Relaxed point defects in NaGa3Ag2Mg2S8 (P2)

Each is one defect in a periodic cell, named by the atoms that it adds and removes. Nearby atoms may have rearranged, and its site needn't be the most stable one. Unless it was free, the lattice is the bulk crystal's, which may come from another functional.

Na in place of one Ga atom (Ag8Ga11Mg8Na5S32, charge -1, atomic moments summing to 0.7 μB), relaxed in r2SCAN:
64
Lattice="11.6528 0 -0.0227 5.8264 10.6624 -0.0113 5.7628 0 11.4496" pbc="T T T"
Na 11.643 0.097 -0.021
Ga 5.828 5.322 -0.006
Na 11.652 5.462 -0.021
Ga 8.645 2.63 0.065
Ag 14.64 8.07 0.055
S 4.392 4.004 1.237
S 9.938 3.962 1.307
S 7.4 1.275 1.399
S 1.773 1.446 1.424
S 7.09 6.585 1.402
S 13.238 6.743 1.634
S 10.043 9.268 1.696
S 15.931 9.446 1.693
Ag 11.638 2.704 2.656
Ga 2.898 0.009 2.845
Ag 5.86 2.632 2.826
Mg 8.641 5.275 2.845
Ga 8.657 0.053 2.898
Mg 14.63 5.294 2.886
Mg 17.454 8.019 2.889
Mg 11.724 8.051 2.946
S 7.355 9.408 4.096
S 4.084 1.461 4.221
S 9.9 1.52 4.178
S 13.142 9.517 4.201
S 10.302 6.501 4.257
S 13.098 3.965 4.429
S 16.186 6.516 4.357
S 7.237 3.989 4.497
Na 11.642 0.182 5.622
Ga 11.61 5.28 5.64
Ga 14.538 2.646 5.697
Ga 8.71 2.659 5.714
Ag 8.729 7.99 5.702
Ag 14.542 8.026 5.693
Na 5.76 0.196 5.81
Ga 5.806 5.279 5.784
S 10.173 4 6.929
S 15.96 3.972 6.972
S 12.883 6.523 7.035
S 18.77 6.513 7.123
S 7.521 1.52 7.246
S 13.334 1.453 7.192
S 15.913 9.508 7.212
S 10.063 9.397 7.332
Ga 8.756 0.058 8.538
Mg 14.422 5.284 8.511
Mg 11.632 8.024 8.52
Mg 17.337 8.032 8.451
Ag 11.575 2.635 8.58
Mg 8.765 5.288 8.576
Ga 20.339 10.657 8.564
Ag 17.428 2.706 8.734
S 19.018 9.25 9.703
S 13.138 9.459 9.728
S 15.825 6.719 9.759
S 10.022 1.294 10.016
S 15.638 1.443 9.987
S 10.337 6.581 10.021
S 7.478 3.971 10.114
S 13.017 3.997 10.196
Ag 14.469 8.068 11.343
Ga 8.772 2.642 11.354
Na 17.409 10.366 11.42

Ag in place of one S atom (Ag9Ga12Mg8Na4S31, charge +1), relaxed in r2SCAN:
64
Lattice="11.6528 0 -0.0227 5.8264 10.6624 -0.0113 5.7628 0 11.4496" pbc="T T T"
Na 11.949 0.456 0.279
S 10.179 4.022 1.139
S 4.336 4.053 1.153
S 12.981 6.528 1.309
S 7.542 1.447 1.425
S 7.135 6.516 1.364
S 16.034 9.493 1.528
S 10.05 9.291 1.567
Ag 13.897 2.004 2.306
Ag 5.814 2.7 2.743
Mg 8.699 5.265 2.797
Mg 14.59 5.35 2.757
Mg 5.769 7.98 2.78
Mg 11.67 7.953 2.778
Ga 14.567 10.648 2.759
Ag 11.327 2.903 3.012
Ga 8.862 10.255 3.105
S 13.183 9.366 3.963
S 3.997 1.449 4.172
S 10.313 6.496 4.238
S 7.27 9.271 4.185
S 9.887 1.366 4.272
S 16.134 6.535 4.265
S 7.253 3.98 4.437
S 13.128 4.004 4.416
Na 5.839 0.058 5.639
Ga 8.673 2.632 5.712
Ga 5.795 5.306 5.675
Ga 11.59 5.318 5.694
Ag 14.501 8.026 5.656
Na 11.57 0.022 5.822
Ga 14.5 2.655 5.765
Ag 8.742 7.915 5.778
S 10.133 3.994 6.915
S 15.959 4.015 6.913
S 12.894 6.537 7.083
S 18.72 6.512 7.091
S 7.462 1.447 7.183
S 13.331 1.433 7.217
S 10.08 9.413 7.278
S 15.788 9.341 7.38
Ag 17.374 2.633 8.546
Mg 8.716 5.317 8.54
Mg 14.507 5.32 8.528
Mg 17.424 8.039 8.545
Ga 8.642 0.021 8.606
Ag 11.563 2.646 8.575
Mg 11.616 8.091 8.57
Ga 20.392 10.637 8.571
S 18.997 9.368 9.769
S 13.025 9.537 9.874
S 15.777 1.366 9.992
S 9.825 1.472 9.959
S 10.32 6.538 9.973
S 16.097 6.545 9.978
S 13.091 3.997 10.143
S 18.87 4.049 10.072
Ga 17.437 5.326 11.342
Ag 14.408 7.985 11.275
Na 11.564 0.058 11.396
Ga 8.518 2.63 11.43
Ga 14.51 2.619 11.363
Ga 11.612 5.313 11.38
Ag 20.437 8.047 11.411

Ag in place of one S atom (Ag9Ga12Mg8Na4S31, charge +3), loosely relaxed in r2SCAN:
64
Lattice="11.6528 0 -0.0227 5.8264 10.6624 -0.0113 5.7628 0 11.4496" pbc="T T T"
Ag 8.838 8.005 0.08
Na 5.847 10.485 0.145
Ga 2.817 2.743 0.159
S 10.083 3.951 1.178
S 4.335 4.124 1.267
S 7.108 6.51 1.344
S 12.831 6.533 1.285
S 7.52 1.257 1.362
S 1.673 1.432 1.612
S 10.111 9.496 1.63
S 15.846 8.962 1.683
Mg 15.095 6.272 2.155
Ag 11.329 2.323 2.599
Ag 5.909 2.66 2.635
Mg 8.545 5.122 2.735
Mg 11.508 7.944 2.732
Ga 14.501 10.486 2.715
Ga 2.922 0.007 2.949
Mg 6.063 8.05 2.966
S 13.135 9.195 4.004
S 10.268 6.291 4.073
S 9.818 1.267 4.215
S 4.122 1.613 4.171
S 16.342 6.505 4.286
S 7.563 9.324 4.268
S 7.222 3.887 4.454
Ag 14.199 7.084 5.235
Na 11.52 10.612 5.524
Na 11.774 0.166 5.634
Ga 8.594 2.535 5.688
Ga 5.885 5.232 5.746
Ag 8.995 7.732 5.759
Ag 14.578 9.702 5.886
Ga 14.998 2.299 6.058
Ga 10.869 5.669 6.086
S 9.972 3.856 7.035
S 15.983 4.062 7.017
S 12.746 6.38 7.062
S 7.153 6.462 7.148
S 7.406 1.291 7.16
S 13.413 1.409 7.27
S 10.099 9.335 7.323
S 16.18 9.786 7.628
Mg 17.433 7.942 8.548
Ag 5.731 2.529 8.577
Ag 11.596 2.601 8.573
Mg 14.41 5.225 8.612
Mg 11.656 8.053 8.596
Ga 20.372 10.527 8.62
Mg 8.565 5.146 8.707
Ga 8.673 0.115 8.778
S 13.215 9.331 9.848
S 18.986 9.277 9.8
S 10.347 6.394 9.907
S 15.789 1.254 10.008
S 16.015 6.509 9.955
S 9.78 1.644 10.062
S 13.071 3.881 10.186
S 18.751 3.919 10.244
Ag 20.359 7.786 11.182
Na 11.486 0.013 11.25
Ga 14.525 2.512 11.381
Ga 11.627 5.226 11.38
Ga 17.294 5.279 11.37

Ag in place of one S atom (Ag9Ga12Mg8Na4S31, charge -1), loosely relaxed in r2SCAN:
64
Lattice="11.6528 0 -0.0227 5.8264 10.6624 -0.0113 5.7628 0 11.4496" pbc="T T T"
Na 5.683 0.167 0.027
Ga 8.769 2.743 0.012
Ag 14.63 8.016 0.013
Ga 2.651 2.728 0.069
Na 0.306 0.336 0.226
S 4.48 3.997 1.008
S 10.07 4.245 1.224
S 7.02 6.613 1.164
S 13.096 6.379 1.389
S 7.559 1.498 1.475
S 16.005 9.497 1.566
S 10.238 9.17 1.676
Ag 2.146 1.672 2.25
Ga 8.192 9.856 2.458
Mg 14.553 4.809 2.733
Mg 17.156 7.739 2.702
Ga 8.764 0.047 2.826
Ag 5.887 2.825 2.853
Ag 11.304 2.99 2.927
Mg 11.862 7.886 2.852
Mg 8.48 6.021 3.087
S 7.462 8.288 4.024
S 3.937 1.754 4.083
S 13.276 9.394 4.055
S 15.947 6.29 4.235
S 9.998 1.377 4.297
S 10.474 6.624 4.431
S 7.353 4.16 4.464
S 13.004 3.953 4.56
Na 5.61 0.118 5.367
Na 17.765 10.349 5.398
Ga 8.731 2.678 5.68
Ga 17.397 5.295 5.684
Ag 14.63 8.014 5.726
Ga 14.549 2.689 5.779
Ga 11.644 5.313 5.811
Ag 8.885 7.885 6.156
S 7.422 1.408 7.013
S 10.113 4.017 6.992
S 15.962 4.03 7.021
S 13.315 1.349 7.14
S 18.627 6.542 7.154
S 12.962 6.568 7.17
S 15.952 9.505 7.273
S 10.145 9.587 7.372
Ga 8.685 0.101 8.495
Ag 11.588 2.539 8.538
Mg 8.642 5.334 8.542
Ag 5.818 2.579 8.554
Mg 14.571 5.37 8.595
Mg 11.628 8.118 8.554
Mg 17.414 8.142 8.593
Ga 14.533 0.073 8.662
S 13.133 9.527 9.765
S 9.731 1.551 9.929
S 10.267 6.58 9.892
S 18.983 9.448 9.865
S 16.107 6.644 10.021
S 15.774 1.463 10.053
S 13.123 3.978 10.066
S 18.803 4.116 10.058
Ga 11.609 5.307 11.228
Ga 17.411 5.373 11.392
Ag 14.499 8.183 11.394

Ag in place of one S atom (Ag9Ga12Mg8Na4S31, charge -3), loosely relaxed in r2SCAN:
64
Lattice="11.6528 0 -0.0227 5.8264 10.6624 -0.0113 5.7628 0 11.4496" pbc="T T T"
Ga 5.822 5.225 -0.004
Ag 14.527 7.979 0.046
Ag 8.667 8.105 -0.012
Na 0.398 0.372 0.372
S 4.408 3.826 1.069
S 10.069 4.169 1.094
S 7.081 6.559 1.379
S 7.561 1.507 1.463
S 12.933 6.451 1.455
S 16.008 9.474 1.523
S 9.902 9.622 1.608
S 13.289 2.016 2.358
Mg 14.666 4.926 2.741
Mg 11.454 8.077 2.675
Mg 8.667 5.368 2.833
Mg 17.426 8.051 2.848
Ga 14.543 10.64 2.766
Ag 5.694 2.622 2.855
Ag 10.892 2.789 2.914
Ga 2.882 0.221 3.143
S 13.224 9.193 3.838
S 18.889 9.479 4.115
S 16.134 6.425 4.196
S 10.114 6.747 4.212
S 9.743 1.285 4.419
Ag 12.994 3.57 4.36
S 4.536 1.107 4.464
S 7.237 4.045 4.454
Ga 11.487 5.208 5.362
Ga 14.987 2.792 5.527
Ag 14.429 7.797 5.629
Ga 17.487 5.39 5.726
Ag 8.685 8.209 5.726
Ga 8.565 2.677 5.788
Na 11.71 0.214 5.932
Na 11.888 10.158 5.857
S 9.953 4.107 6.928
S 13.699 1.521 7.138
S 16.207 4.098 7.099
S 12.795 6.471 7.071
S 18.755 6.681 7.084
S 7.386 1.37 7.188
S 15.815 9.255 7.177
S 10.062 9.28 7.509
Ag 11.78 2.728 8.094
Ga 8.802 0.015 8.478
Mg 14.514 5.365 8.453
Ga 14.577 0.029 8.64
Mg 8.665 5.427 8.585
Mg 17.401 8.104 8.552
Mg 11.699 7.981 8.667
Ag 5.85 2.614 8.762
S 10.184 1.448 9.517
S 18.958 9.421 9.839
S 13.154 9.546 9.783
S 16.064 6.643 10.01
S 15.819 1.358 10.11
S 13.086 4.014 10.093
S 18.923 4.17 10.114
S 10.317 6.544 10.083
Ga 8.507 2.098 11.231
Ga 17.469 5.382 11.315
Na 11.515 0.195 11.422
Ga 14.499 2.681 11.36

Ag in place of one S atom (Ag9Ga12Mg8Na4S31, charge +2, atomic moments summing to 0.6 μB), loosely relaxed in r2SCAN:
64
Lattice="11.6528 0 -0.0227 5.8264 10.6624 -0.0113 5.7628 0 11.4496" pbc="T T T"
Na 11.898 0.419 0.203
S 10.195 3.98 1.139
S 4.333 4.077 1.21
S 12.969 6.556 1.295
S 7.541 1.418 1.41
S 7.136 6.497 1.379
S 16.045 9.497 1.545
S 10.005 9.31 1.588
Ag 2.334 2.097 2.266
Ag 5.87 2.682 2.75
Mg 8.705 5.232 2.808
Mg 14.554 5.419 2.793
Mg 5.775 7.977 2.794
Mg 11.654 7.962 2.781
Ga 14.565 10.645 2.767
Ag 11.374 2.905 3.009
Ga 8.891 10.184 3.226
S 13.173 9.371 3.964
S 3.973 1.455 4.118
S 10.312 6.482 4.236
S 7.255 9.245 4.243
S 9.876 1.393 4.256
S 16.129 6.554 4.282
S 13.127 4.003 4.413
S 7.245 3.979 4.452
Na 5.839 0.071 5.636
Ga 8.67 2.635 5.716
Ga 5.783 5.308 5.68
Ga 11.582 5.32 5.707
Ag 14.484 8.037 5.662
Na 11.533 0.033 5.804
Ga 14.491 2.648 5.763
Ag 8.767 7.875 5.806
S 10.132 3.987 6.931
S 15.953 3.998 6.905
S 12.899 6.53 7.085
S 18.702 6.51 7.099
S 7.463 1.448 7.19
S 13.323 1.401 7.191
S 10.095 9.41 7.272
S 15.788 9.349 7.374
Ag 17.365 2.62 8.536
Mg 8.719 5.349 8.52
Mg 14.501 5.298 8.524
Mg 17.409 8.036 8.545
Ga 8.628 0.01 8.582
Ag 11.585 2.634 8.559
Mg 11.621 8.084 8.57
Ga 20.385 10.618 8.552
S 18.992 9.361 9.756
S 13.052 9.516 9.878
S 9.851 1.45 9.969
S 15.757 1.362 9.964
S 10.312 6.543 9.991
S 16.073 6.543 9.982
S 13.075 3.98 10.147
S 18.841 4.067 10.06
Ga 8.656 2.802 11.297
Ag 14.397 7.966 11.314
Na 11.575 0.007 11.417
Ga 14.502 2.596 11.356
Ga 11.629 5.329 11.364
Ga 17.408 5.347 11.362
Ag 20.438 8.093 11.411

Ag in place of one Mg atom (Ag9Ga12Mg7Na4S32, charge -1), relaxed in r2SCAN:
64
Lattice="11.6528 0 -0.0227 5.8264 10.6624 -0.0113 5.7628 0 11.4496" pbc="T T T"
Na 5.822 0.058 -0.007
Ga 2.939 2.684 0.007
S 4.393 3.989 1.2
S 10.163 4.03 1.211
S 12.897 6.598 1.308
S 7.121 6.525 1.387
S 1.712 1.451 1.458
S 7.543 1.461 1.453
S 10.088 9.39 1.623
S 15.917 9.4 1.605
Ga 8.72 0.01 2.843
Ag 11.628 2.646 2.823
Mg 8.716 5.307 2.842
Ag 14.559 5.362 2.841
Mg 11.645 8.011 2.828
Mg 17.451 8.015 2.831
Ga 2.898 0.023 2.85
Ag 5.807 2.655 2.857
S 7.359 9.392 4.056
S 13.173 9.401 4.056
S 9.91 1.449 4.235
S 4.084 1.45 4.249
S 10.322 6.517 4.292
S 16.208 6.598 4.357
S 7.279 4.022 4.482
S 13.043 3.982 4.485
Na 5.784 0.046 5.716
Na 11.626 0.041 5.701
Ga 8.703 2.659 5.715
Ga 14.51 2.687 5.674
Ga 11.618 5.28 5.707
Ga 5.812 5.354 5.732
Ag 8.719 8.016 5.699
Ag 14.543 8.02 5.697
S 15.967 4.024 6.924
S 10.115 4.015 6.974
S 12.901 6.533 7.11
S 18.772 6.541 7.143
S 7.489 1.448 7.188
S 13.331 1.453 7.172
S 15.879 9.406 7.343
S 10.056 9.389 7.354
Mg 14.51 5.3 8.524
Ga 8.69 0.021 8.582
Ga 14.517 0.025 8.554
Ag 5.78 2.68 8.571
Ag 11.611 2.651 8.567
Mg 8.689 5.3 8.609
Mg 11.606 8.028 8.568
Mg 17.429 8.044 8.557
S 13.15 9.391 9.789
S 18.973 9.417 9.769
S 15.72 1.452 9.942
S 9.879 1.454 9.957
S 10.306 6.528 10.017
S 16.092 6.528 9.964
S 13.09 4.015 10.168
S 18.89 4.017 10.188
Na 17.418 0.053 11.425
Ga 14.514 2.665 11.42
Ga 11.588 5.282 11.43
Ga 17.404 5.353 11.411
Ag 14.521 8.007 11.427
Ag 20.331 8.027 11.404

Ag in place of one Ga atom (Ag9Ga11Mg8Na4S32, charge -2), relaxed in r2SCAN:
64
Lattice="11.6528 0 -0.0227 5.8264 10.6624 -0.0113 5.7628 0 11.4496" pbc="T T T"
Ga 5.824 5.334 -0.009
Ag 14.633 8.046 0.045
Ga 8.663 2.646 0.069
S 4.388 4.005 1.228
S 9.984 3.964 1.296
S 7.41 1.304 1.413
S 1.79 1.457 1.45
S 7.088 6.578 1.407
S 13.158 6.65 1.565
S 10.055 9.28 1.699
S 15.97 9.505 1.651
Ag 11.655 2.697 2.693
Ag 5.851 2.644 2.837
Mg 8.683 5.295 2.823
Mg 14.585 5.299 2.846
Ga 2.908 0 2.856
Ga 8.692 0.042 2.871
Mg 11.732 7.997 2.885
Mg 17.444 8.055 2.851
S 7.352 9.406 4.097
S 13.171 9.467 4.14
S 4.094 1.457 4.242
S 9.9 1.514 4.2
S 10.311 6.514 4.284
S 16.173 6.522 4.314
S 7.251 4.014 4.485
S 13.094 3.98 4.454
Na 11.619 0.133 5.652
Ga 8.709 2.672 5.714
Ga 14.536 2.655 5.701
Ga 11.611 5.297 5.674
Ag 8.722 7.996 5.71
Ag 14.548 8.015 5.696
Na 5.795 0.131 5.768
Ga 5.796 5.301 5.756
S 10.152 4.02 6.949
S 15.957 3.994 6.954
S 12.888 6.535 7.076
S 18.751 6.528 7.109
S 7.517 1.504 7.219
S 13.323 1.451 7.177
S 10.063 9.409 7.326
S 15.9 9.468 7.258
Mg 17.332 8 8.519
Ga 8.722 0.035 8.554
Ag 11.581 2.646 8.579
Mg 8.712 5.302 8.601
Mg 14.459 5.308 8.555
Mg 11.62 8.056 8.55
Ga 20.33 10.659 8.558
Ag 17.417 2.687 8.684
S 19.018 9.271 9.706
S 15.911 6.637 9.833
S 13.106 9.489 9.754
S 10.009 1.306 9.998
S 15.626 1.461 9.966
S 10.325 6.571 10.012
S 7.431 3.947 10.124
S 13.02 4.003 10.203
Na 17.417 0.167 11.421
Ga 8.763 2.642 11.353
Ag 17.431 5.43 11.417
Ag 14.485 8.053 11.366
Na 17.414 10.395 11.422

Ag in place of one Ga atom (Ag9Ga11Mg8Na4S32, charge -1, atomic moments summing to 0.7 μB), relaxed in r2SCAN:
64
Lattice="11.6528 0 -0.0227 5.8264 10.6624 -0.0113 5.7628 0 11.4496" pbc="T T T"
Ga 8.709 2.682 0.042
Ga 5.824 5.333 -0.008
Ag 11.639 5.555 -0.007
Ag 14.563 8.021 0.052
S 4.386 4.003 1.23
S 10.033 4.028 1.292
S 7.468 1.37 1.426
S 1.749 1.453 1.436
S 7.101 6.577 1.396
S 13.162 6.597 1.597
S 15.922 9.435 1.642
S 10.073 9.304 1.653
Ag 11.621 2.672 2.712
Ga 2.903 0 2.83
Ag 5.842 2.641 2.845
Mg 8.669 5.311 2.848
Ga 8.693 0.04 2.865
Mg 14.634 5.257 2.901
Mg 11.702 8.012 2.888
Mg 17.449 8.037 2.852
S 7.354 9.406 4.072
S 13.167 9.461 4.123
S 4.09 1.442 4.224
S 9.908 1.501 4.202
S 10.307 6.521 4.284
S 16.181 6.528 4.336
S 7.254 4.008 4.489
S 13.092 3.963 4.451
Na 11.625 0.111 5.66
Ga 14.537 2.63 5.695
Ga 8.711 2.67 5.714
Ga 11.611 5.291 5.662
Ag 8.722 8.017 5.704
Ag 14.543 8.035 5.697
Na 5.782 0.113 5.766
Ga 5.803 5.293 5.767
S 10.158 4.011 6.942
S 15.966 3.969 6.949
S 12.885 6.537 7.059
S 18.765 6.529 7.108
S 13.328 1.44 7.187
S 7.515 1.485 7.211
S 15.905 9.445 7.285
S 10.058 9.402 7.352
Mg 14.422 5.254 8.496
Mg 17.376 8.001 8.52
Ga 8.726 0.036 8.558
Ga 14.512 0.003 8.588
Ag 11.591 2.639 8.575
Mg 8.731 5.303 8.581
Mg 11.617 8.036 8.552
Ag 17.463 2.675 8.671
S 18.994 9.31 9.749
S 15.906 6.58 9.805
S 13.144 9.437 9.759
S 9.951 1.374 9.988
S 15.669 1.467 9.972
S 10.312 6.568 10.025
S 7.382 4.029 10.144
S 13.026 4.004 10.201
Ag 14.526 8.022 11.339
Na 17.409 0.08 11.422
Ga 8.711 2.683 11.375
Na 17.411 10.544 11.425

Mg in place of one S atom (Ag8Ga12Mg9Na4S31, charge +2), relaxed in r2SCAN:
64
Lattice="11.6528 0 -0.0227 5.8264 10.6624 -0.0113 5.7628 0 11.4496" pbc="T T T"
Na 17.404 10.462 0.143
Ga 11.865 5.784 0.239
S 4.4 3.965 1.098
S 10.246 4.135 1.212
S 7.652 1.409 1.368
S 13.185 1.6 1.353
S 7.163 6.522 1.361
S 10.067 9.626 1.521
S 15.617 8.986 1.69
Mg 13.345 7.693 1.805
Ga 2.762 0.227 2.661
Ag 6.019 2.715 2.681
Mg 8.678 5.18 2.793
Ga 14.449 10.634 2.828
Ag 11.422 2.666 2.89
Mg 5.826 7.855 2.891
Mg 15.184 4.256 3.336
Mg 10.547 8.602 3.568
S 12.965 9.117 3.83
S 7.458 9.368 3.922
S 3.979 1.724 4.111
S 9.861 1.255 4.267
S 16.154 6.327 4.281
S 10.241 6.379 4.293
S 7.267 3.944 4.502
S 13.012 3.913 4.51
Na 5.818 0.31 5.588
Ag 14.532 7.934 5.602
Ga 8.716 2.592 5.736
Ga 11.619 5.278 5.747
Ag 8.695 7.991 5.747
Na 17.537 10.582 5.677
Ga 5.827 5.256 5.807
Ga 14.455 2.666 5.855
S 10.15 3.949 6.949
S 15.965 3.988 7.031
S 12.955 6.513 7.064
S 18.745 6.555 7.116
S 13.292 1.388 7.238
S 7.452 1.484 7.221
S 15.8 9.37 7.248
S 10.119 9.458 7.208
Mg 11.661 8.058 8.444
Ga 14.606 0.03 8.546
Mg 8.684 5.248 8.545
Mg 17.351 8.05 8.528
Ga 14.456 10.644 8.528
Ag 11.594 2.642 8.632
Mg 14.569 5.382 8.622
Ag 17.505 2.751 8.72
S 18.969 9.424 9.715
S 13.097 9.395 9.788
S 9.797 1.447 9.902
S 10.438 6.426 9.871
S 15.843 1.354 9.996
S 16.153 6.602 10.052
S 13.165 3.964 10.161
S 18.893 4.227 10.247
Ag 20.655 8.116 10.847
Na 11.612 0.218 11.309
Ga 8.59 2.717 11.312
Ga 14.702 2.714 11.404
Ga 11.7 5.274 11.385
Ag 14.549 8.068 11.392

Mg in place of one S atom (Ag8Ga12Mg9Na4S31, charge +4), loosely relaxed in r2SCAN:
64
Lattice="11.6528 0 -0.0227 5.8264 10.6624 -0.0113 5.7628 0 11.4496" pbc="T T T"
Ag 8.765 8.113 0.036
Na 5.804 10.487 0.086
S 10.169 3.848 1.204
S 4.424 3.917 1.177
S 7.202 6.471 1.333
Mg 12.884 9.399 1.28
S 10.332 9.672 1.306
S 1.614 1.491 1.368
S 7.606 1.246 1.527
S 15.853 9.246 1.836
Ga 2.979 0.236 2.634
Ag 6.031 2.692 2.81
Mg 8.654 5.166 2.806
Ag 11.61 2.545 2.936
Mg 5.941 7.856 2.878
Ga 14.618 10.649 3.146
Mg 15.17 4.44 3.377
Mg 10.483 8.563 3.446
S 7.865 9.2 3.809
S 12.967 9.172 3.81
S 4.075 1.65 4.143
S 10.292 6.33 4.188
S 16.21 6.427 4.336
S 9.966 1.37 4.438
S 7.279 3.996 4.547
S 13.078 3.858 4.556
Na 17.687 10.342 5.517
Ag 14.561 8.045 5.624
Na 5.77 0.099 5.681
Ga 11.637 5.277 5.682
Ga 8.681 2.663 5.832
Ga 17.454 5.273 5.819
Ga 14.483 2.521 5.862
Ag 8.845 7.732 5.876
S 15.945 3.915 7.033
S 10.146 4.05 6.963
S 12.918 6.564 6.996
S 13.275 1.205 7.219
S 7.334 1.503 7.209
S 18.683 6.565 7.203
S 15.866 9.458 7.278
S 10.038 9.323 7.367
Ag 11.672 2.661 8.42
Ga 8.596 0.03 8.497
Mg 14.344 5.227 8.451
Mg 8.744 5.375 8.529
Mg 11.694 8.018 8.531
Mg 17.293 8.052 8.613
Ga 20.361 10.565 8.645
Ag 17.509 2.854 8.834
S 9.66 1.711 9.691
S 13.177 9.385 9.791
S 15.858 6.509 9.932
S 15.784 1.322 9.983
S 10.416 6.473 9.984
S 18.905 9.33 10.044
S 13.08 3.835 10.196
S 18.978 4.315 10.331
Ga 16.889 4.822 10.865
Na 11.589 0.775 11.004
Ag 20.803 8.178 11.204
Ga 14.523 2.483 11.431
Ga 8.642 2.688 11.401
Ga 11.672 5.23 11.41

Mg in place of one S atom (Ag8Ga12Mg9Na4S31, charge -2), loosely relaxed in r2SCAN:
64
Lattice="11.6528 0 -0.0227 5.8264 10.6624 -0.0113 5.7628 0 11.4496" pbc="T T T"
Ga 8.77 2.6 0.03
Ga 2.865 2.747 0.107
Na 11.836 0.17 0.225
S 12.688 6.833 1.041
S 10.169 3.961 1.249
S 4.394 4.113 1.208
S 7.092 6.529 1.38
S 7.474 1.431 1.479
S 9.962 9.458 1.48
S 15.933 9.395 1.611
S 13.357 1.783 1.773
Mg 14.359 5.626 2.361
Mg 8.663 5.26 2.796
Mg 11.42 8.036 2.763
Mg 17.513 8.089 2.844
Ga 8.695 0.001 2.879
Ga 2.956 0.087 2.878
Ag 5.693 2.643 2.885
Ag 13.161 3.632 3.593
S 13.233 9.144 3.934
S 7.289 9.563 4.067
S 9.807 1.498 4.206
S 10.07 6.628 4.19
S 4.369 1.101 4.334
S 7.226 4.006 4.482
S 16.289 6.694 4.453
Ga 11.343 4.724 5.003
Mg 14.377 5.243 5.242
Ga 14.351 2.358 5.393
Ag 8.623 8.134 5.658
Na 11.621 0.308 5.75
Ga 8.591 2.579 5.764
Ga 5.931 5.365 5.807
Na 11.764 10.287 5.773
Ag 14.485 8.148 5.927
S 15.995 4.058 6.857
S 9.911 3.95 7.022
S 12.953 6.289 6.987
S 7.323 1.364 7.203
S 18.79 6.616 7.211
S 13.484 1.38 7.357
S 10.049 9.236 7.428
S 15.898 9.558 7.426
Ag 11.536 2.584 8.388
Mg 14.474 5.14 8.525
Mg 11.712 7.867 8.465
Ga 8.587 0.076 8.649
Ag 17.321 2.651 8.591
Mg 8.64 5.262 8.632
Mg 17.381 8.058 8.606
Ga 20.398 10.569 8.66
S 13.028 9.405 9.787
S 15.962 6.493 9.896
S 18.988 9.319 9.862
S 9.768 1.52 10.029
S 10.36 6.466 9.963
S 15.788 1.339 10.082
S 13.066 3.877 10.173
S 18.82 4.033 10.23
Na 11.568 0.086 11.379
Ga 11.659 5.257 11.374
Ga 17.233 5.315 11.371
Ag 14.428 7.99 11.351
Ag 20.52 7.963 11.385

Mg in place of one S atom (Ag8Ga12Mg9Na4S31, charge -4), relaxed in r2SCAN:
64
Lattice="11.6528 0 -0.0227 5.8264 10.6624 -0.0113 5.7628 0 11.4496" pbc="T T T"
Na 11.536 0.284 0.01
Ga 11.847 5.312 0.188
Ga 8.49 2.98 0.507
S 4.431 4.062 1.132
S 13.117 6.918 1.135
S 7.111 6.463 1.345
S 1.839 1.422 1.425
S 7.32 1.068 1.487
S 10.117 9.157 1.505
S 15.996 9.471 1.75
S 11.032 4.011 1.797
Mg 14.653 5.545 2.52
Mg 8.838 5.005 2.563
Ga 8.892 10.589 2.67
Ag 5.807 2.586 2.773
Mg 5.955 8.058 2.831
Mg 11.582 7.789 2.862
Ga 14.406 10.59 2.948
Ag 12.817 4.008 3.575
S 7.374 9.546 4.021
S 4.203 1.226 4.143
S 13.167 9.111 4.131
S 9.926 6.591 4.2
S 9.7 1.459 4.275
S 16.25 6.659 4.339
S 7.192 3.996 4.442
Ga 13.736 2.048 4.769
Ga 11.271 4.945 5.315
Mg 14.245 5.167 5.419
Na 11.526 0.136 5.722
Ag 8.691 8.227 5.737
Na 11.574 10.508 5.667
Ga 8.477 2.586 5.776
Ga 5.869 5.339 5.766
Ag 14.536 8.063 5.935
S 15.971 4.095 6.847
S 13.44 1.458 7.118
S 9.755 3.997 7.05
S 18.728 6.66 7.136
S 13.081 6.39 7.248
S 7.263 1.351 7.257
S 10.082 9.392 7.473
S 15.882 9.463 7.483
Ag 11.554 2.657 8.178
Mg 11.721 7.99 8.521
Ga 14.526 0.148 8.623
Mg 8.594 5.406 8.639
Ga 8.59 0.06 8.657
Ag 17.262 2.649 8.695
Mg 14.577 5.056 8.714
Mg 17.352 7.966 8.675
S 18.987 9.371 9.711
S 9.904 1.488 9.876
S 13.07 9.434 9.892
S 12.844 3.903 10.024
S 10.293 6.615 9.96
S 15.491 1.634 10.107
S 16.159 6.331 10.12
S 18.94 4.025 10.202
Ga 11.621 5.307 11.263
Ag 14.464 7.882 11.307
Ag 20.639 8.352 11.306
Na 17.3 10.563 11.284
Ga 8.744 2.653 11.427
